Relaxed structures from a DFT study of the etch step (*O)3SiF + H2(g) → (*O)2SiHF + *OH (H2 breaking the Si-O back bond) on α-cristobalite SiO2(101) with 4.9 single silanols per nm²

They can include metastable forms, forms that only their symmetry keeps from distorting, and reference structures, such as a clean host or a free molecule. Many lattices were held, and may come from another functional. Learned potentials proposed many of the starting structures, and made any amorphous part.

A slab (1 F, 17 H, 63 O and 32 Si atoms), relaxed in r2SCAN+rVV10 with the first 40 atoms held:
113
Lattice="12.8567 0 0 -2.0524 12.6918 0 0 0 25" pbc="T T F"
H 7.08 2.814 6
H 3.353 5.987 6
H -0.375 9.16 6
H 8.755 12.333 6
H 1.73 0.184 6.474
H 10.859 3.357 6.474
H 7.132 6.53 6.474
H 3.405 9.703 6.474
O 5.86 1.102 7.332
O 2.133 4.275 7.332
O 11.262 7.448 7.332
O 7.535 10.621 7.332
Si 6.589 2.542 7.355
Si 2.862 5.715 7.355
Si -0.866 8.888 7.355
Si 8.264 12.061 7.355
Si 2.254 0.295 7.843
O 9.267 0.518 7.774
Si 11.383 3.467 7.843
O 5.539 3.691 7.774
Si 7.656 6.64 7.843
O 1.812 6.864 7.774
Si 3.929 9.813 7.843
O 10.941 10.037 7.774
O 0 2.816 7.898
O 9.129 5.989 7.898
O 5.402 9.162 7.898
O 1.675 12.335 7.898
Si 5.232 0.017 8.345
O 2.383 1.84 8.29
Si 1.505 3.19 8.345
O 11.512 5.013 8.29
Si 10.634 6.363 8.345
O 7.785 8.186 8.29
Si 6.907 9.536 8.345
O 4.058 11.358 8.29
O 7.806 2.577 8.414
O 4.078 5.75 8.414
O 0.351 8.923 8.414
O 9.481 12.096 8.414
Si 9.109 1.721 8.849
Si 10.778 11.239 8.846
O 10.409 2.677 8.865
Si 5.377 4.892 8.854
O 6.68 5.847 8.866
Si 1.648 8.065 8.853
O 2.954 9.019 8.868
O -0.771 12.189 8.867
O 5.269 0.627 9.84
O 1.551 3.841 9.818
O 10.648 7.005 9.825
O 6.924 10.155 9.837
O 8.942 1.135 10.346
O 5.176 4.312 10.349
O 10.553 10.665 10.336
O 1.425 7.506 10.352
O 0.147 2.122 11.201
Si 4.635 0.373 11.297
Si 0.893 3.558 11.258
O 9.213 5.348 11.261
Si 10.005 6.76 11.285
O 5.488 8.504 11.302
Si 6.305 9.902 11.303
O 1.82 11.637 11.301
O 3.602 1.565 11.634
O -0.152 4.734 11.607
O 9.001 7.969 11.648
O 5.288 11.112 11.664
Si 11.095 10.848 11.847
Si 9.464 1.367 11.863
Si 5.683 4.491 11.879
Si 1.938 7.645 11.88
O 3.416 7.021 12.024
O -0.298 10.175 11.981
O 10.93 0.739 12.1
O 7.157 3.864 12.064
O 9.57 2.931 12.228
O -1.594 12.407 12.243
Si 12.481 1.095 12.349
O 5.795 6.05 12.286
O 2.058 9.197 12.348
O 5.805 0.405 12.418
O 2.057 3.579 12.382
Si 8.686 4.28 12.367
O 11.191 6.754 12.383
Si 4.944 7.414 12.379
O 7.468 9.918 12.419
Si 1.216 10.577 12.362
Si 5.11 12.291 12.749
O 8.42 0.593 12.828
Si 3.369 2.713 12.757
O 4.648 3.695 12.836
Si -0.373 5.86 12.754
O 0.917 6.838 12.839
Si 8.812 9.093 12.808
O 10.074 10.103 12.843
O -0.154 1.794 13.806
O 1.341 11.322 13.81
O 8.797 4.904 13.857
O 5.157 7.969 13.891
H 0.754 1.769 14.145
H 4.886 8.867 14.107
O 3.005 2.008 14.182
O -0.712 5.145 14.173
H 9.68 5.084 14.206
F 4.939 11.617 14.17
H -0.431 4.229 14.287
O 8.703 8.454 14.285
H 3.424 1.159 14.365
H 7.964 7.864 14.465
H 1.171 10.8 14.598
H 7.021 2.353 14.844
H 6.365 2.158 15.138

A slab (1 F, 17 H, 63 O and 32 Si atoms), relaxed in r2SCAN+rVV10 with the first 40 atoms held:
113
Lattice="12.8567 0 0 -2.0524 12.6918 0 0 0 25" pbc="T T F"
H 7.08 2.814 6
H 3.353 5.987 6
H -0.375 9.16 6
H 8.755 12.333 6
H 1.73 0.184 6.474
H 10.859 3.357 6.474
H 7.132 6.53 6.474
H 3.405 9.703 6.474
O 5.86 1.102 7.332
O 2.133 4.275 7.332
O 11.262 7.448 7.332
O 7.535 10.621 7.332
Si 6.589 2.542 7.355
Si 2.862 5.715 7.355
Si -0.866 8.888 7.355
Si 8.264 12.061 7.355
Si 2.254 0.295 7.843
O 9.267 0.518 7.774
Si 11.383 3.467 7.843
O 5.539 3.691 7.774
Si 7.656 6.64 7.843
O 1.812 6.864 7.774
Si 3.929 9.813 7.843
O 10.941 10.037 7.774
O 0 2.816 7.898
O 9.129 5.989 7.898
O 5.402 9.162 7.898
O 1.675 12.335 7.898
Si 5.232 0.017 8.345
O 2.383 1.84 8.29
Si 1.505 3.19 8.345
O 11.512 5.013 8.29
Si 10.634 6.363 8.345
O 7.785 8.186 8.29
Si 6.907 9.536 8.345
O 4.058 11.358 8.29
O 7.806 2.577 8.414
O 4.078 5.75 8.414
O 0.351 8.923 8.414
O 9.481 12.096 8.414
Si 9.109 1.721 8.841
Si 10.774 11.239 8.848
O 10.409 2.677 8.862
Si 5.376 4.891 8.855
O 6.679 5.847 8.865
Si 1.645 8.062 8.851
O 2.953 9.015 8.87
O -0.771 12.185 8.866
O 1.576 3.874 9.8
O 10.684 7.031 9.811
O 6.911 10.144 9.849
O 5.279 0.581 9.867
O 8.96 1.127 10.337
O 5.188 4.303 10.35
O 1.404 7.465 10.332
O 10.495 10.695 10.34
O 0.235 2.124 11.171
Si 0.945 3.576 11.244
O 9.114 5.497 11.22
O 1.739 11.579 11.23
Si 4.594 0.294 11.3
Si 10.023 6.831 11.265
O 5.502 8.48 11.321
Si 6.315 9.884 11.325
O 3.602 1.527 11.625
O -0.139 4.71 11.605
O 9.092 8.089 11.621
O 5.34 11.113 11.732
Si 9.552 1.508 11.785
Si 11.062 10.874 11.842
Si 5.712 4.466 11.877
Si 1.917 7.611 11.858
O -0.368 10.134 11.917
O 9.719 3.098 11.994
O 7.202 3.867 12.047
O 3.405 7.006 11.985
O 10.982 0.824 12.08
O -1.557 12.427 12.228
Si 12.546 1.128 12.328
Si 8.725 4.346 12.288
O 5.787 6.024 12.301
O 1.988 9.162 12.302
Si 1.136 10.531 12.319
O 2.123 3.609 12.352
O 11.189 6.725 12.376
Si 4.926 7.386 12.378
O 5.671 0.211 12.525
O 7.461 9.902 12.456
Si 3.397 2.687 12.738
Si -0.376 5.833 12.75
O 8.45 0.921 12.834
O 4.708 3.626 12.834
O 0.921 6.794 12.837
Si 8.835 9.138 12.831
O 10.041 10.208 12.892
Si 4.671 11.782 13.034
F 3.79 10.572 13.687
H 8.648 1.062 13.764
O -0.095 1.836 13.783
O 8.888 4.856 13.818
O 1.132 11.241 13.792
O 5.085 7.937 13.897
H 0.815 1.818 14.122
H 9.782 5.057 14.127
H 4.621 8.757 14.104
O 2.988 1.988 14.157
O -0.739 5.109 14.161
H 5.422 12.092 14.243
H 3.28 1.077 14.281
H -0.44 4.197 14.271
O 8.749 8.442 14.284
H 1.846 10.946 14.365
H 8.003 7.863 14.465

A slab (1 F, 17 H, 63 O and 32 Si atoms), relaxed in r2SCAN+rVV10 with the first 40 atoms held:
113
Lattice="12.8567 0 0 -2.0524 12.6918 0 0 0 25" pbc="T T F"
H 7.08 2.814 6
H 3.353 5.987 6
H -0.375 9.16 6
H 8.755 12.333 6
H 1.73 0.184 6.474
H 10.859 3.357 6.474
H 7.132 6.53 6.474
H 3.405 9.703 6.474
O 5.86 1.102 7.332
O 2.133 4.275 7.332
O 11.262 7.448 7.332
O 7.535 10.621 7.332
Si 6.589 2.542 7.355
Si 2.862 5.715 7.355
Si -0.866 8.888 7.355
Si 8.264 12.061 7.355
Si 2.254 0.295 7.843
O 9.267 0.518 7.774
Si 11.383 3.467 7.843
O 5.539 3.691 7.774
Si 7.656 6.64 7.843
O 1.812 6.864 7.774
Si 3.929 9.813 7.843
O 10.941 10.037 7.774
O 0 2.816 7.898
O 9.129 5.989 7.898
O 5.402 9.162 7.898
O 1.675 12.335 7.898
Si 5.232 0.017 8.345
O 2.383 1.84 8.29
Si 1.505 3.19 8.345
O 11.512 5.013 8.29
Si 10.634 6.363 8.345
O 7.785 8.186 8.29
Si 6.907 9.536 8.345
O 4.058 11.358 8.29
O 7.806 2.577 8.414
O 4.078 5.75 8.414
O 0.351 8.923 8.414
O 9.481 12.096 8.414
Si 9.109 1.722 8.848
O 10.41 2.678 8.865
Si 5.378 4.891 8.854
O 6.68 5.848 8.865
Si 1.649 8.065 8.855
O 2.953 9.02 8.867
Si 10.777 11.238 8.851
O -0.772 12.189 8.867
O 5.259 0.629 9.839
O 1.538 3.837 9.82
O 10.67 7.016 9.817
O 6.901 10.164 9.835
O 5.193 4.302 10.347
O 10.541 10.668 10.342
O 8.94 1.155 10.351
O 1.44 7.5 10.354
O 0.13 2.131 11.224
O 9.182 5.357 11.197
Si 9.984 6.764 11.249
Si 4.599 0.398 11.289
Si 0.875 3.57 11.261
O 5.462 8.53 11.312
Si 6.266 9.934 11.301
O 1.751 11.679 11.293
O 3.585 1.613 11.608
O -0.171 4.752 11.597
O 8.973 7.973 11.583
O 5.271 11.161 11.658
Si 9.44 1.399 11.874
Si 5.674 4.521 11.881
Si 1.92 7.671 11.893
Si 11.056 10.844 11.866
O -0.332 10.193 12.015
O 10.9 0.769 12.133
O 7.149 3.912 12.125
O 3.391 7.05 12.096
O 9.56 2.966 12.237
O 5.784 6.088 12.241
O 2.027 9.228 12.323
O -1.65 12.402 12.27
O 5.76 0.427 12.419
Si 12.456 1.108 12.373
O 2.036 3.609 12.389
Si 8.69 4.323 12.351
O 11.14 6.754 12.382
Si 4.925 7.449 12.404
O 7.447 9.955 12.403
Si 1.188 10.605 12.368
Si 3.355 2.743 12.749
Si -0.405 5.88 12.74
O 8.373 0.649 12.827
O 4.631 3.731 12.836
O 0.871 6.87 12.833
Si 8.754 9.072 12.757
O 10.03 10.065 12.844
Si 5.074 12.328 12.754
O -0.161 1.805 13.828
O 8.914 5.03 13.804
O 1.339 11.335 13.819
O 5.041 8.044 13.903
H 0.749 1.771 14.159
O 2.994 2.024 14.167
H 9.818 4.982 14.152
O -0.768 5.159 14.156
H 8.685 7.397 14.243
H 5.919 8.246 14.248
O 8.439 8.328 14.165
F 4.916 11.687 14.184
H -0.402 4.28 14.313
H 3.425 1.183 14.356
H 1.493 10.775 14.585
H 6.008 10.467 19.202
H 6.081 9.768 19.445

A slab (1 F, 17 H, 63 O and 32 Si atoms), relaxed in r2SCAN+rVV10 with the first 40 atoms held:
113
Lattice="12.8567 0 0 -2.0524 12.6918 0 0 0 25" pbc="T T F"
H 7.08 2.814 6
H 3.353 5.987 6
H -0.375 9.16 6
H 8.755 12.333 6
H 1.73 0.184 6.474
H 10.859 3.357 6.474
H 7.132 6.53 6.474
H 3.405 9.703 6.474
O 5.86 1.102 7.332
O 2.133 4.275 7.332
O 11.262 7.448 7.332
O 7.535 10.621 7.332
Si 6.589 2.542 7.355
Si 2.862 5.715 7.355
Si -0.866 8.888 7.355
Si 8.264 12.061 7.355
Si 2.254 0.295 7.843
O 9.267 0.518 7.774
Si 11.383 3.467 7.843
O 5.539 3.691 7.774
Si 7.656 6.64 7.843
O 1.812 6.864 7.774
Si 3.929 9.813 7.843
O 10.941 10.037 7.774
O 0 2.816 7.898
O 9.129 5.989 7.898
O 5.402 9.162 7.898
O 1.675 12.335 7.898
Si 5.232 0.017 8.345
O 2.383 1.84 8.29
Si 1.505 3.19 8.345
O 11.512 5.013 8.29
Si 10.634 6.363 8.345
O 7.785 8.186 8.29
Si 6.907 9.536 8.345
O 4.058 11.358 8.29
O 7.806 2.577 8.414
O 4.078 5.75 8.414
O 0.351 8.923 8.414
O 9.481 12.096 8.414
Si 9.109 1.723 8.848
O 10.41 2.678 8.865
Si 5.378 4.891 8.854
O 6.68 5.848 8.865
Si 1.649 8.065 8.855
O 2.953 9.021 8.867
Si 10.777 11.238 8.851
O -0.772 12.189 8.867
O 5.26 0.63 9.838
O 1.537 3.835 9.822
O 10.668 7.016 9.817
O 6.9 10.164 9.834
O 5.192 4.301 10.347
O 10.542 10.667 10.342
O 8.94 1.155 10.351
O 1.442 7.499 10.355
O 0.132 2.127 11.228
O 9.186 5.352 11.194
Si 9.984 6.761 11.249
Si 4.601 0.397 11.289
Si 0.876 3.567 11.263
O 5.465 8.527 11.311
Si 6.266 9.932 11.3
O 1.755 11.677 11.292
O 3.586 1.611 11.609
O -0.171 4.749 11.6
O 8.97 7.966 11.588
O 5.269 11.156 11.659
Si 9.44 1.396 11.873
Si 5.675 4.519 11.88
Si 1.922 7.669 11.893
Si 11.058 10.84 11.866
O -0.329 10.193 12.013
O 10.9 0.766 12.133
O 7.151 3.909 12.121
O 3.393 7.049 12.099
O 9.559 2.963 12.24
O 5.785 6.085 12.241
Si 8.691 4.32 12.35
O 2.029 9.227 12.323
O -1.651 12.398 12.273
O 5.763 0.427 12.418
Si 12.457 1.104 12.377
O 2.038 3.608 12.389
O 11.141 6.752 12.381
Si 4.927 7.447 12.405
O 7.45 9.954 12.399
Si 1.191 10.604 12.366
Si 3.356 2.741 12.75
Si -0.404 5.878 12.741
O 8.376 0.642 12.827
O 4.633 3.728 12.836
O 0.873 6.868 12.833
Si 8.755 9.069 12.759
O 10.036 10.056 12.841
Si 5.074 12.324 12.754
O -0.163 1.801 13.831
O 8.912 5.03 13.803
O 1.343 11.338 13.816
O 5.047 8.043 13.903
H 0.747 1.767 14.164
O 2.996 2.022 14.168
H 9.816 4.984 14.151
O -0.766 5.158 14.158
H 8.679 7.397 14.244
H 5.925 8.249 14.244
O 8.438 8.329 14.169
F 4.913 11.685 14.186
H -0.404 4.277 14.313
H 3.428 1.181 14.357
H 1.476 10.78 14.586
H 8.17 11.924 14.61
H 8.398 11.551 15.213

A slab (1 F, 17 H, 63 O and 32 Si atoms), relaxed in r2SCAN+rVV10 with the first 40 atoms held:
113
Lattice="12.8567 0 0 -2.0524 12.6918 0 0 0 25" pbc="T T F"
H 7.08 2.814 6
H 3.353 5.987 6
H -0.375 9.16 6
H 8.755 12.333 6
H 1.73 0.184 6.474
H 10.859 3.357 6.474
H 7.132 6.53 6.474
H 3.405 9.703 6.474
O 5.86 1.102 7.332
O 2.133 4.275 7.332
O 11.262 7.448 7.332
O 7.535 10.621 7.332
Si 6.589 2.542 7.355
Si 2.862 5.715 7.355
Si -0.866 8.888 7.355
Si 8.264 12.061 7.355
Si 2.254 0.295 7.843
O 9.267 0.518 7.774
Si 11.383 3.467 7.843
O 5.539 3.691 7.774
Si 7.656 6.64 7.843
O 1.812 6.864 7.774
Si 3.929 9.813 7.843
O 10.941 10.037 7.774
O 0 2.816 7.898
O 9.129 5.989 7.898
O 5.402 9.162 7.898
O 1.675 12.335 7.898
Si 5.232 0.017 8.345
O 2.383 1.84 8.29
Si 1.505 3.19 8.345
O 11.512 5.013 8.29
Si 10.634 6.363 8.345
O 7.785 8.186 8.29
Si 6.907 9.536 8.345
O 4.058 11.358 8.29
O 7.806 2.577 8.414
O 4.078 5.75 8.414
O 0.351 8.923 8.414
O 9.481 12.096 8.414
Si 9.109 1.721 8.849
Si 10.778 11.239 8.846
O 10.409 2.678 8.865
Si 5.377 4.891 8.854
O 6.68 5.847 8.867
Si 1.648 8.066 8.853
O 2.954 9.02 8.868
O -0.771 12.189 8.867
O 5.271 0.631 9.838
O 1.551 3.843 9.817
O 10.648 7.003 9.827
O 6.918 10.156 9.837
O 8.943 1.134 10.346
O 5.174 4.304 10.345
O 10.552 10.666 10.336
O 1.431 7.508 10.354
O 0.15 2.124 11.202
Si 4.635 0.377 11.294
Si 0.896 3.561 11.258
O 9.213 5.349 11.265
Si 10.006 6.76 11.288
O 5.49 8.502 11.307
Si 6.304 9.902 11.304
O 1.823 11.639 11.295
O 3.6 1.566 11.633
O -0.148 4.737 11.607
O 9.005 7.971 11.651
O 5.286 11.112 11.669
Si 11.099 10.849 11.846
Si 9.468 1.368 11.862
Si 5.689 4.483 11.873
Si 1.941 7.649 11.884
O 3.419 7.025 12.037
O -0.294 10.178 11.974
O 10.933 0.737 12.097
O 7.161 3.852 12.054
O 9.578 2.932 12.224
O -1.59 12.408 12.241
Si 12.484 1.095 12.349
O 5.805 6.044 12.269
O 5.807 0.411 12.415
O 2.062 3.585 12.38
Si 8.687 4.277 12.367
O 11.193 6.752 12.387
Si 4.952 7.405 12.379
O 2.062 9.2 12.352
O 7.474 9.927 12.413
Si 1.219 10.58 12.359
Si 5.11 12.297 12.747
O 8.422 0.596 12.827
Si 3.371 2.714 12.756
O 4.655 3.69 12.837
Si -0.369 5.861 12.757
O 0.918 6.843 12.841
Si 8.814 9.1 12.807
O 10.081 10.102 12.844
O -0.153 1.793 13.806
O 1.34 11.328 13.806
O 8.785 4.894 13.86
O 5.186 7.944 13.894
H 0.754 1.769 14.146
O 3.001 2.01 14.179
O -0.699 5.145 14.176
H 9.662 5.101 14.207
H 4.777 8.771 14.167
F 4.933 11.638 14.175
H -0.434 4.223 14.282
O 8.69 8.465 14.285
H 3.417 1.16 14.365
H 7.901 7.949 14.481
H 1.257 10.787 14.595
H 3.282 10.04 15.588
H 2.996 9.37 15.756

A slab (1 F, 17 H, 63 O and 32 Si atoms), relaxed in r2SCAN+rVV10 with the first 40 atoms held:
113
Lattice="12.8567 0 0 -2.0524 12.6918 0 0 0 25" pbc="T T F"
H 7.08 2.814 6
H 3.353 5.987 6
H -0.375 9.16 6
H 8.755 12.333 6
H 1.73 0.184 6.474
H 10.859 3.357 6.474
H 7.132 6.53 6.474
H 3.405 9.703 6.474
O 5.86 1.102 7.332
O 2.133 4.275 7.332
O 11.262 7.448 7.332
O 7.535 10.621 7.332
Si 6.589 2.542 7.355
Si 2.862 5.715 7.355
Si -0.866 8.888 7.355
Si 8.264 12.061 7.355
Si 2.254 0.295 7.843
O 9.267 0.518 7.774
Si 11.383 3.467 7.843
O 5.539 3.691 7.774
Si 7.656 6.64 7.843
O 1.812 6.864 7.774
Si 3.929 9.813 7.843
O 10.941 10.037 7.774
O 0 2.816 7.898
O 9.129 5.989 7.898
O 5.402 9.162 7.898
O 1.675 12.335 7.898
Si 5.232 0.017 8.345
O 2.383 1.84 8.29
Si 1.505 3.19 8.345
O 11.512 5.013 8.29
Si 10.634 6.363 8.345
O 7.785 8.186 8.29
Si 6.907 9.536 8.345
O 4.058 11.358 8.29
O 7.806 2.577 8.414
O 4.078 5.75 8.414
O 0.351 8.923 8.414
O 9.481 12.096 8.414
Si 9.109 1.722 8.849
O 10.41 2.678 8.865
Si 5.379 4.892 8.853
O 6.68 5.849 8.865
Si 1.649 8.065 8.854
O 2.953 9.02 8.867
Si 10.777 11.237 8.851
O -0.772 12.189 8.867
O 5.254 0.63 9.839
O 1.538 3.838 9.82
O 10.67 7.015 9.817
O 6.901 10.165 9.835
O 5.196 4.301 10.346
O 10.545 10.666 10.343
O 8.941 1.154 10.351
O 1.44 7.493 10.351
O 0.135 2.13 11.226
O 9.185 5.356 11.2
Si 9.986 6.763 11.25
Si 4.598 0.401 11.292
Si 0.877 3.57 11.261
O 5.462 8.533 11.31
Si 6.266 9.936 11.301
O 1.748 11.683 11.301
O 3.589 1.619 11.616
O -0.172 4.752 11.597
O 8.974 7.971 11.585
O 5.271 11.161 11.661
Si 9.444 1.396 11.873
Si 5.68 4.525 11.878
Si 1.924 7.665 11.887
Si 11.061 10.842 11.867
O -0.328 10.191 12.019
O 10.905 0.767 12.129
O 7.153 3.911 12.127
O 3.395 7.043 12.091
O 9.563 2.963 12.236
O 5.793 6.092 12.236
O 2.035 9.224 12.311
O -1.645 12.4 12.269
O 5.765 0.431 12.416
Si 12.461 1.105 12.373
O 2.038 3.615 12.388
Si 8.695 4.32 12.353
O 11.142 6.755 12.382
Si 4.927 7.448 12.4
O 7.448 9.954 12.403
Si 1.194 10.6 12.371
Si -0.402 5.88 12.74
O 8.379 0.646 12.828
Si 3.358 2.754 12.752
O 4.637 3.739 12.836
O 0.876 6.868 12.831
Si 8.756 9.072 12.758
O 10.032 10.065 12.843
Si 5.076 12.331 12.755
O -0.159 1.801 13.829
O 8.918 5.023 13.808
O 1.353 11.308 13.831
O 5.038 8.043 13.899
H 0.749 1.759 14.165
O 2.995 2.051 14.176
H 9.821 4.975 14.156
O -0.764 5.16 14.156
H 8.692 7.402 14.25
H 5.914 8.248 14.246
O 8.439 8.33 14.167
F 4.913 11.691 14.187
H -0.393 4.284 14.316
H 3.487 1.259 14.42
H 1.561 10.742 14.579
H 6.349 2.391 14.717
H 6.561 1.917 15.252

A slab (1 F, 15 H, 63 O and 32 Si atoms), relaxed in r2SCAN+rVV10 with the first 40 atoms held:
111
Lattice="12.8567 0 0 -2.0524 12.6918 0 0 0 25" pbc="T T F"
H 7.08 2.814 6
H 3.353 5.987 6
H -0.375 9.16 6
H 8.755 12.333 6
H 1.73 0.184 6.474
H 10.859 3.357 6.474
H 7.132 6.53 6.474
H 3.405 9.703 6.474
O 5.86 1.102 7.332
O 2.133 4.275 7.332
O 11.262 7.448 7.332
O 7.535 10.621 7.332
Si 6.589 2.542 7.355
Si 2.862 5.715 7.355
Si -0.866 8.888 7.355
Si 8.264 12.061 7.355
Si 2.254 0.295 7.843
O 9.267 0.518 7.774
Si 11.383 3.467 7.843
O 5.539 3.691 7.774
Si 7.656 6.64 7.843
O 1.812 6.864 7.774
Si 3.929 9.813 7.843
O 10.941 10.037 7.774
O 0 2.816 7.898
O 9.129 5.989 7.898
O 5.402 9.162 7.898
O 1.675 12.335 7.898
Si 5.232 0.017 8.345
O 2.383 1.84 8.29
Si 1.505 3.19 8.345
O 11.512 5.013 8.29
Si 10.634 6.363 8.345
O 7.785 8.186 8.29
Si 6.907 9.536 8.345
O 4.058 11.358 8.29
O 7.806 2.577 8.414
O 4.078 5.75 8.414
O 0.351 8.923 8.414
O 9.481 12.096 8.414
Si 9.109 1.722 8.849
O 10.41 2.678 8.864
Si 5.378 4.891 8.854
O 6.68 5.848 8.865
Si 1.649 8.065 8.855
O 2.953 9.02 8.867
Si 10.777 11.238 8.851
O -0.772 12.188 8.867
O 5.259 0.631 9.838
O 1.54 3.837 9.82
O 10.672 7.015 9.817
O 6.901 10.164 9.835
O 5.191 4.3 10.346
O 10.54 10.667 10.342
O 8.939 1.155 10.352
O 1.441 7.5 10.355
O 0.134 2.129 11.223
O 9.186 5.353 11.195
Si 9.988 6.761 11.249
Si 4.6 0.397 11.288
Si 0.878 3.568 11.261
O 5.465 8.527 11.308
Si 6.267 9.932 11.3
O 1.753 11.677 11.289
O 3.584 1.61 11.609
O -0.168 4.751 11.597
O 8.976 7.969 11.583
O 5.27 11.157 11.659
Si 9.439 1.397 11.874
Si 5.674 4.519 11.879
Si 1.922 7.67 11.894
Si 11.055 10.841 11.866
O -0.332 10.192 12.013
O 10.9 0.768 12.129
O 7.151 3.91 12.12
O 3.394 7.052 12.097
O 9.56 2.964 12.241
O 5.785 6.085 12.24
Si 8.691 4.321 12.35
O 2.027 9.228 12.324
O -1.651 12.4 12.27
O 5.761 0.424 12.418
Si 12.456 1.106 12.371
O 2.039 3.608 12.388
O 11.143 6.751 12.382
Si 4.929 7.447 12.402
O 7.449 9.953 12.402
Si 1.188 10.605 12.363
Si 3.356 2.741 12.749
Si -0.401 5.877 12.742
O 8.373 0.645 12.827
O 4.633 3.728 12.836
O 0.874 6.868 12.834
Si 8.755 9.068 12.757
O 10.031 10.062 12.845
Si 5.074 12.324 12.754
O -0.163 1.806 13.825
O 8.91 5.032 13.802
O 1.337 11.341 13.812
O 5.052 8.045 13.899
H 0.747 1.774 14.158
O 2.996 2.022 14.167
H 9.811 4.983 14.155
O -0.761 5.151 14.155
H 8.685 7.393 14.243
H 5.933 8.23 14.246
O 8.437 8.323 14.165
F 4.913 11.685 14.185
H -0.413 4.262 14.298
H 3.421 1.176 14.35
H 1.461 10.784 14.585

A slab (1 F, 17 H, 63 O and 32 Si atoms), relaxed in r2SCAN+rVV10 with the first 40 atoms held:
113
Lattice="12.8567 0 0 -2.0524 12.6918 0 0 0 25" pbc="T T F"
H 7.08 2.814 6
H 3.353 5.987 6
H -0.375 9.16 6
H 8.755 12.333 6
H 1.73 0.184 6.474
H 10.859 3.357 6.474
H 7.132 6.53 6.474
H 3.405 9.703 6.474
O 5.86 1.102 7.332
O 2.133 4.275 7.332
O 11.262 7.448 7.332
O 7.535 10.621 7.332
Si 6.589 2.542 7.355
Si 2.862 5.715 7.355
Si -0.866 8.888 7.355
Si 8.264 12.061 7.355
Si 2.254 0.295 7.843
O 9.267 0.518 7.774
Si 11.383 3.467 7.843
O 5.539 3.691 7.774
Si 7.656 6.64 7.843
O 1.812 6.864 7.774
Si 3.929 9.813 7.843
O 10.941 10.037 7.774
O 0 2.816 7.898
O 9.129 5.989 7.898
O 5.402 9.162 7.898
O 1.675 12.335 7.898
Si 5.232 0.017 8.345
O 2.383 1.84 8.29
Si 1.505 3.19 8.345
O 11.512 5.013 8.29
Si 10.634 6.363 8.345
O 7.785 8.186 8.29
Si 6.907 9.536 8.345
O 4.058 11.358 8.29
O 7.806 2.577 8.414
O 4.078 5.75 8.414
O 0.351 8.923 8.414
O 9.481 12.096 8.414
Si 9.106 1.719 8.853
O 10.408 2.672 8.867
Si 5.38 4.893 8.85
O 6.679 5.85 8.862
Si 1.65 8.065 8.855
O 2.953 9.023 8.864
Si 10.778 11.237 8.852
O -0.772 12.19 8.865
O 1.521 3.853 9.813
O 10.655 7.04 9.808
O 6.957 10.152 9.827
O 5.272 0.615 9.852
O 5.201 4.297 10.339
O 10.559 10.673 10.347
O 8.903 1.127 10.353
O 1.452 7.501 10.355
H 5.371 11.977 10.8
O 0.024 2.23 11.225
Si 0.819 3.64 11.244
O 9.064 5.507 11.208
Si 9.936 6.87 11.237
Si 4.566 0.503 11.304
O 5.405 8.607 11.34
Si 6.22 9.999 11.258
O 5.186 11.244 11.402
O 1.726 11.786 11.386
O 3.525 1.731 11.508
O -0.196 4.861 11.543
O 8.97 8.123 11.545
Si 9.389 1.493 11.869
Si 5.654 4.565 11.873
Si 1.9 7.723 11.898
Si 11.03 10.92 11.877
O 9.566 3.086 12.059
O -0.363 10.285 12.103
O 10.828 0.836 12.178
O 7.123 3.956 12.164
O 5.762 6.141 12.181
O 3.364 7.108 12.161
O -1.7 12.495 12.214
Si 8.665 4.401 12.328
O 1.994 9.29 12.279
Si 12.391 1.184 12.372
O 1.965 3.67 12.387
O 11.086 6.828 12.378
Si 4.911 7.495 12.42
O 7.364 10.056 12.402
Si 1.175 10.672 12.42
O 5.675 0.671 12.456
Si 3.306 2.818 12.7
Si -0.448 5.957 12.712
Si 8.693 9.194 12.735
O 4.579 3.808 12.815
O 0.823 6.951 12.833
O 8.303 0.891 12.885
O 9.964 10.192 12.855
Si 6.881 0.46 13.508
O -0.192 1.857 13.831
O 8.944 5.018 13.807
O 5.096 8.046 13.928
O 1.379 11.329 13.897
H 0.724 1.804 14.147
O 2.957 2.086 14.113
H 9.864 4.988 14.111
O -0.816 5.203 14.111
O 8.355 8.421 14.126
H 4.871 11.818 14.097
H 5.998 8.218 14.229
H -0.409 4.344 14.28
H 8.737 7.547 14.268
H 3.583 1.446 14.466
F 6.558 1.48 14.686
H 1.323 10.746 14.657
